Relaxed structures: Si0.375Ge0.5625Sn0.0625/Si0.875Ge0.125 on Si0.875Ge0.125(001)

Each layer is strained to the substrate's lattice, and an alloy is one quasirandom cell.

Bulk Si0.375Ge0.5625Sn0.0625, strained in its (001) plane (18 Ge, 12 Si and 2 Sn atoms), relaxed in r2SCAN+rVV10:
32
Lattice="7.7202 0 0 0 7.7202 0 0 0 11.4762" pbc="T T T"
Ge 0.052 3.866 0.564
Ge 7.71 0 0.662
Ge 3.788 3.771 0.72
Ge 3.878 0.076 0.816
Ge 1.886 3.85 2.148
Ge 1.897 0.011 2.169
Ge 5.831 0.011 2.238
Sn 5.821 3.857 2.213
Ge 1.906 1.932 3.622
Ge 1.898 5.789 3.623
Si 5.805 1.856 3.707
Si 5.818 5.87 3.714
Ge 3.869 1.918 5.082
Ge 7.706 1.944 5.068
Ge 3.871 5.803 5.085
Si 7.708 5.781 5.068
Si 0.013 3.87 6.441
Si 3.887 0.001 6.505
Si 3.853 3.859 6.487
Ge 7.7 7.711 6.459
Ge 1.938 0.011 7.84
Si 1.911 3.844 7.821
Si 5.795 0.014 7.89
Ge 5.816 3.846 7.874
Ge 1.826 5.771 9.203
Si 5.896 5.815 9.221
Ge 1.906 1.94 9.283
Si 5.816 1.907 9.302
Ge 3.878 1.905 10.714
Si 7.705 1.913 10.693
Sn 3.875 5.806 10.709
Si 7.706 5.812 10.678

A superlattice of the two layers (35 Ge, 58 Si and 3 Sn atoms), relaxed in r2SCAN:
96
Lattice="7.7202 0 0 0 7.7202 0 0 0 33.5778" pbc="T T T"
Ge 0.078 3.859 0.634
Ge 3.784 3.903 0.637
Ge 7.707 7.719 0.739
Ge 3.877 7.677 0.757
Ge 1.936 3.874 2.163
Sn 5.786 3.877 2.198
Ge 1.93 7.705 2.18
Ge 5.795 7.703 2.249
Ge 1.954 1.93 3.603
Si 5.767 1.858 3.68
Ge 1.906 5.789 3.658
Si 5.816 5.86 3.739
Ge 7.706 1.945 5.011
Ge 3.875 1.916 5.105
Ge 3.875 5.801 5.111
Si 7.709 5.778 5.083
Ge 7.699 0.006 6.445
Si 0.013 3.853 6.428
Si 3.89 0 6.521
Si 3.854 3.857 6.502
Ge 1.934 0.016 7.841
Si 1.906 3.838 7.819
Si 5.8 0.018 7.891
Ge 5.823 3.84 7.872
Ge 1.824 5.767 9.2
Si 5.9 5.813 9.214
Ge 1.906 1.943 9.287
Si 5.817 1.907 9.302
Ge 3.88 1.911 10.714
Si 7.703 1.915 10.689
Sn 3.878 5.796 10.711
Si 7.704 5.81 10.672
Ge 0.043 3.866 12.034
Ge 7.709 0.001 12.124
Ge 3.798 3.765 12.215
Ge 3.875 0.08 12.285
Ge 1.89 0.017 13.635
Ge 1.872 3.846 13.616
Ge 5.834 0.019 13.698
Sn 5.835 3.851 13.716
Ge 1.879 1.933 15.098
Ge 1.889 5.79 15.074
Si 5.826 1.837 15.203
Si 5.821 5.893 15.181
Ge 3.858 1.912 16.525
Ge 3.86 5.812 16.522
Si 7.713 5.813 16.535
Ge 7.711 1.908 16.607
Si 3.837 0 17.95
Si 3.867 3.863 17.907
Si 7.708 3.906 17.912
Si 0.018 7.674 17.959
Si 1.928 3.877 19.246
Si 5.788 3.875 19.274
Si 1.929 7.705 19.309
Si 5.787 7.707 19.279
Si 1.901 1.948 20.596
Si 5.816 1.932 20.609
Si 1.938 5.773 20.646
Si 5.778 5.789 20.649
Si 0.008 1.939 21.98
Ge 3.849 1.938 21.975
Si 0.002 5.782 21.983
Si 3.855 5.781 22.01
Si 0.003 3.862 23.344
Si 0.03 7.719 23.318
Si 3.856 3.874 23.377
Si 3.829 7.706 23.351
Ge 5.798 0.02 24.694
Si 5.798 3.841 24.695
Si 1.921 3.866 24.718
Si 1.92 7.715 24.718
Si 1.904 1.932 26.058
Si 5.815 1.959 26.075
Si 1.926 5.789 26.083
Ge 5.793 5.759 26.103
Si 0.003 1.941 27.44
Ge 3.858 1.94 27.44
Si 0.027 5.782 27.463
Si 3.832 5.783 27.466
Si 7.716 0.003 28.782
Si 0.012 3.86 28.815
Si 3.848 3.88 28.842
Si 3.864 7.703 28.812
Si 1.92 0.003 30.126
Si 1.922 3.862 30.194
Si 5.799 3.867 30.166
Si 5.8 7.715 30.155
Si 1.906 1.899 31.499
Si 5.815 1.927 31.506
Si 1.919 5.826 31.507
Si 5.802 5.796 31.526
Si 3.85 5.82 32.845
Si 0.008 1.905 32.871
Ge 3.854 1.9 32.874
Si 0.011 5.814 32.876
